Relaxed surfaces of Hf15Ge16 (Cm)

Miller indices refer to the conventional cell with roughly a = 13.9 Å, b = 15.6 Å, c = 5.3 Å, beta = 90.0°. A slab's termination, or an adsorbate's site, needn't be the most stable one. Unless it was free, the lattice is the bulk crystal's, which may come from another functional.

A (110) slab (16 Ge and 15 Hf atoms), relaxed in r2SCAN with the first 17 atoms held:
31
Lattice="5.315 0 0 0.07 10.445 0 0 0 23.6653" pbc="T T F"
Ge 4.684 2.521 6.173
Ge 3.466 7.771 6.2
Ge 0.802 4.522 6.603
Hf 3.369 5.115 6.571
Ge 1.987 9.744 6.864
Hf 2.071 2.063 6.987
Hf 0.766 7.248 7.051
Ge 3.587 0.164 8.722
Ge 4.579 5.413 8.864
Hf 4.688 2.67 8.953
Hf 3.452 7.91 9.025
Hf 2.039 4.794 9.52
Ge 1.913 2.052 9.647
Hf 0.84 10.01 9.564
Ge 0.921 7.306 9.688
Ge 3.564 3.064 11.44
Ge 4.579 8.304 11.496
Hf 3.365 0.35 11.635
Hf 4.686 5.581 11.624
Hf 0.778 2.478 12.172
Ge 1.974 4.976 12.21
Hf 2.04 7.703 12.194
Ge 0.844 10.208 12.254
Hf 3.43 3.251 14.112
Hf 4.711 8.473 14.147
Ge 4.578 0.768 14.447
Ge 3.53 5.987 14.434
Hf 0.792 5.349 14.539
Hf 2.005 0.127 14.562
Ge 0.904 2.7 15.027
Ge 1.916 7.916 15.051

A (110) slab with H added as an adsorbate (16 Ge, 1 H and 15 Hf atoms), relaxed in r2SCAN with the first 18 atoms held:
32
Lattice="5.315 0 0 0.07 10.445 0 0 0 23.6653" pbc="T T F"
Ge 1.922 7.928 6.119
Ge 0.895 2.708 6.161
Hf 2.022 0.142 6.589
Hf 0.776 5.365 6.603
Ge 4.589 0.78 6.736
Ge 3.519 5.998 6.745
Hf 4.717 8.483 7.023
Hf 3.423 3.26 7.063
Ge 1.903 4.984 8.926
Ge 0.906 10.214 8.882
Hf 0.782 2.481 9.043
Hf 2.039 7.709 8.992
Hf 3.39 0.356 9.589
Hf 4.673 5.575 9.576
Ge 3.564 3.064 9.725
Ge 4.579 8.304 9.67
Ge 1.913 2.052 11.518
Ge 0.921 7.306 11.478
Hf 0.878 10.008 11.647
Hf 2.01 4.791 11.676
Hf 3.451 7.965 12.137
Hf 4.693 2.73 12.179
Ge 4.581 5.453 12.254
Ge 3.61 0.206 12.468
Hf 0.758 7.35 14.107
Hf 2.167 2.151 14.21
Ge 0.644 4.61 14.321
Ge 2.024 9.8 14.316
Hf 3.296 5.094 14.57
Ge 4.81 2.45 14.943
Ge 3.453 7.77 14.974
H 2.441 3.607 15.518

A (110) slab with H added as an adsorbate (16 Ge, 1 H and 15 Hf atoms), relaxed in r2SCAN with the first 18 atoms held:
32
Lattice="5.315 0 0 0.07 10.445 0 0 0 23.6653" pbc="T T F"
Ge 1.922 7.928 6.119
Ge 0.895 2.708 6.161
Hf 2.022 0.142 6.589
Hf 0.776 5.365 6.603
Ge 4.589 0.78 6.736
Ge 3.519 5.998 6.745
Hf 4.717 8.483 7.023
Hf 3.423 3.26 7.063
Ge 1.903 4.984 8.926
Ge 0.906 10.214 8.882
Hf 0.782 2.481 9.043
Hf 2.039 7.709 8.992
Hf 3.39 0.356 9.589
Hf 4.673 5.575 9.576
Ge 3.564 3.064 9.725
Ge 4.579 8.304 9.67
Ge 1.913 2.052 11.518
Ge 0.921 7.306 11.478
Hf 2.017 4.805 11.683
Hf 0.815 10.012 11.708
Hf 4.705 2.76 12.206
Hf 3.45 8.021 12.187
Ge 4.605 5.495 12.262
Ge 3.515 0.293 12.445
H 5.02 8.884 13.175
Hf 0.727 7.351 14.104
Hf 2.064 2.148 14.189
Ge 2.052 9.832 14.402
Ge 0.799 4.608 14.555
Hf 3.381 5.19 14.571
Ge 4.682 2.616 14.998
Ge 3.399 7.814 15.048

A (110) slab with H added as an adsorbate (16 Ge, 1 H and 15 Hf atoms), relaxed in r2SCAN with the first 17 atoms held:
32
Lattice="5.315 0 0 0.07 10.445 0 0 0 23.6653" pbc="T T F"
Ge 4.684 2.521 6.173
Ge 3.466 7.771 6.2
Ge 0.802 4.522 6.603
Hf 3.369 5.115 6.571
Ge 1.987 9.744 6.864
Hf 2.071 2.063 6.987
Hf 0.766 7.248 7.051
Ge 3.587 0.164 8.722
Ge 4.579 5.413 8.864
Hf 4.688 2.67 8.953
Hf 3.452 7.91 9.025
Hf 2.039 4.794 9.52
Ge 1.913 2.052 9.647
Hf 0.84 10.01 9.564
Ge 0.921 7.306 9.688
Ge 3.564 3.064 11.44
Ge 4.579 8.304 11.496
Hf 3.375 0.339 11.645
Hf 4.661 5.588 11.629
Hf 0.792 2.477 12.155
Ge 1.95 4.983 12.201
Hf 2.033 7.703 12.188
Ge 0.865 10.202 12.264
Hf 3.428 3.267 14.102
Hf 4.591 8.554 14.184
Ge 4.642 0.855 14.317
Hf 0.737 5.294 14.522
Ge 3.482 5.997 14.47
Hf 2.054 0.059 14.602
Ge 0.938 2.67 15.045
Ge 1.71 7.798 14.99
H 3.516 9.499 15.559

A (110) slab with H added as an adsorbate (16 Ge, 1 H and 15 Hf atoms), relaxed in r2SCAN with the first 18 atoms held:
32
Lattice="5.315 0 0 0.07 10.445 0 0 0 23.6653" pbc="T T F"
Ge 1.922 7.928 6.119
Ge 0.895 2.708 6.161
Hf 2.022 0.142 6.589
Hf 0.776 5.365 6.603
Ge 4.589 0.78 6.736
Ge 3.519 5.998 6.745
Hf 4.717 8.483 7.023
Hf 3.423 3.26 7.063
Ge 1.903 4.984 8.926
Ge 0.906 10.214 8.882
Hf 0.782 2.481 9.043
Hf 2.039 7.709 8.992
Hf 3.39 0.356 9.589
Hf 4.673 5.575 9.576
Ge 3.564 3.064 9.725
Ge 4.579 8.304 9.67
Ge 1.913 2.052 11.518
Ge 0.921 7.306 11.478
Hf 0.893 10.007 11.638
Hf 2.035 4.802 11.666
Hf 3.457 7.936 12.135
Hf 4.677 2.702 12.227
Ge 4.628 5.43 12.254
Ge 3.612 0.174 12.454
Hf 0.781 7.26 14.106
Hf 2.079 2.035 14.217
Ge 2.029 9.708 14.303
Ge 0.827 4.54 14.395
Hf 3.407 5.078 14.58
Ge 4.67 2.455 15.046
Ge 3.471 7.739 14.965
H 3.374 1.17 15.361

A (110) slab with N added as an adsorbate (16 Ge, 15 Hf and 1 N atoms), relaxed in r2SCAN with the first 18 atoms held:
32
Lattice="5.315 0 0 0.07 10.445 0 0 0 23.6653" pbc="T T F"
Ge 1.922 7.928 6.119
Ge 0.895 2.708 6.161
Hf 2.022 0.142 6.589
Hf 0.776 5.365 6.603
Ge 4.589 0.78 6.736
Ge 3.519 5.998 6.745
Hf 4.717 8.483 7.023
Hf 3.423 3.26 7.063
Ge 1.903 4.984 8.926
Ge 0.906 10.214 8.882
Hf 0.782 2.481 9.043
Hf 2.039 7.709 8.992
Hf 3.39 0.356 9.589
Hf 4.673 5.575 9.576
Ge 3.564 3.064 9.725
Ge 4.579 8.304 9.67
Ge 1.913 2.052 11.518
Ge 0.921 7.306 11.478
Hf 0.903 10.002 11.624
Hf 2.024 4.802 11.685
Hf 3.463 7.953 12.109
Hf 4.684 2.725 12.196
Ge 4.605 5.441 12.247
Ge 3.648 0.168 12.466
Hf 2.095 2.059 14.171
Hf 0.948 7.215 14.244
Ge 0.747 4.428 14.339
Ge 2.061 9.783 14.274
Hf 3.374 5.175 14.642
Ge 4.687 2.447 15.005
Ge 3.72 8.049 15.128
N 2.395 6.675 15.557

A (110) slab with N added as an adsorbate (16 Ge, 15 Hf and 1 N atoms), relaxed in r2SCAN with the first 17 atoms held:
32
Lattice="5.315 0 0 0.07 10.445 0 0 0 23.6653" pbc="T T F"
Ge 4.684 2.521 6.173
Ge 3.466 7.771 6.2
Ge 0.802 4.522 6.603
Hf 3.369 5.115 6.571
Ge 1.987 9.744 6.864
Hf 2.071 2.063 6.987
Hf 0.766 7.248 7.051
Ge 3.587 0.164 8.722
Ge 4.579 5.413 8.864
Hf 4.688 2.67 8.953
Hf 3.452 7.91 9.025
Hf 2.039 4.794 9.52
Ge 1.913 2.052 9.647
Hf 0.84 10.01 9.564
Ge 0.921 7.306 9.688
Ge 3.564 3.064 11.44
Ge 4.579 8.304 11.496
Hf 3.369 0.344 11.615
Hf 4.693 5.583 11.619
Hf 0.789 2.466 12.165
Ge 1.972 4.971 12.209
Hf 2.029 7.691 12.189
Ge 0.875 10.2 12.254
Hf 3.431 3.236 14.097
Hf 4.577 8.505 14.249
Ge 4.643 0.837 14.259
Ge 3.508 5.932 14.337
Hf 0.766 5.297 14.549
Hf 2.026 0.057 14.655
Ge 0.936 2.698 15.074
Ge 1.689 7.764 15.215
N 3.09 8.993 15.588

A (110) slab (16 Ge and 15 Hf atoms), relaxed in r2SCAN with the first 18 atoms held:
31
Lattice="5.315 0 0 0.07 10.445 0 0 0 23.6653" pbc="T T F"
Ge 1.922 7.928 6.119
Ge 0.895 2.708 6.161
Hf 2.022 0.142 6.589
Hf 0.776 5.365 6.603
Ge 4.589 0.78 6.736
Ge 3.519 5.998 6.745
Hf 4.717 8.483 7.023
Hf 3.423 3.26 7.063
Ge 1.903 4.984 8.926
Ge 0.906 10.214 8.882
Hf 0.782 2.481 9.043
Hf 2.039 7.709 8.992
Hf 3.39 0.356 9.589
Hf 4.673 5.575 9.576
Ge 3.564 3.064 9.725
Ge 4.579 8.304 9.67
Ge 1.913 2.052 11.518
Ge 0.921 7.306 11.478
Hf 0.888 10.01 11.645
Hf 2.029 4.801 11.679
Hf 3.457 7.948 12.139
Hf 4.7 2.722 12.191
Ge 4.634 5.441 12.255
Ge 3.613 0.195 12.477
Hf 0.796 7.275 14.114
Hf 2.099 2.103 14.176
Ge 2.013 9.783 14.329
Ge 0.837 4.556 14.594
Hf 3.407 5.148 14.565
Ge 4.711 2.559 14.978
Ge 3.49 7.797 14.964
